Relaxed crystal structures

PtIn6Ge2O9 (Fm-3m), relaxed in PBE:
{"group": "Fm-3m", "cell": {"a": 10.24}, "sites": [["Pt", "4a", 0, 0, 0], ["In", "24e", 0.2611, 0, 0], ["Ge", "8c", 0.25, 0.25, 0.25], ["O", "4b", 0.5, 0.5, 0.5], ["O", "32f", 0.3504, 0.3504, 0.3504]]}

In7GeIrO8 (F-43m), relaxed in PBE:
{"group": "F-43m", "cell": {"a": 10.295}, "sites": [["Ir", "4a", 0, 0, 0], ["In", "24f", 0.2502, 0, 0], ["Ge", "4c", 0.25, 0.25, 0.25], ["In", "4d", 0.75, 0.75, 0.75], ["O", "16e", 0.3511, 0.3511, 0.3511], ["O", "16e", 0.6299, 0.6299, 0.6299]]}

In6Ge2OsO8 (Fm-3m), relaxed in PBE:
{"group": "Fm-3m", "cell": {"a": 10.281}, "sites": [["Os", "4a", 0, 0, 0], ["In", "24e", 0.2461, 0, 0], ["Ge", "8c", 0.25, 0.25, 0.25], ["O", "32f", 0.353, 0.353, 0.353]]}

PtIn6Ga2O8 (Fm-3m), relaxed in PBE:
{"group": "Fm-3m", "cell": {"a": 10.161}, "sites": [["Pt", "4a", 0, 0, 0], ["In", "24e", 0.2534, 0, 0], ["Ga", "8c", 0.25, 0.25, 0.25], ["O", "32f", 0.3587, 0.3587, 0.3587]]}

In7IrSiO8 (F-43m), relaxed in PBE:
{"group": "F-43m", "cell": {"a": 10.235}, "sites": [["Ir", "4a", 0, 0, 0], ["In", "24f", 0.25, 0, 0], ["Si", "4c", 0.25, 0.25, 0.25], ["In", "4d", 0.75, 0.75, 0.75], ["O", "16e", 0.3446, 0.3446, 0.3446], ["O", "16e", 0.6288, 0.6288, 0.6288]]}

In6AlIrSiO8 (F-43m), relaxed in PBE:
{"group": "F-43m", "cell": {"a": 10.1}, "sites": [["Ir", "4a", 0, 0, 0], ["In", "24f", 0.2495, 0, 0], ["Si", "4c", 0.25, 0.25, 0.25], ["Al", "4d", 0.75, 0.75, 0.75], ["O", "16e", 0.346, 0.346, 0.346], ["O", "16e", 0.6432, 0.6432, 0.6432]]}
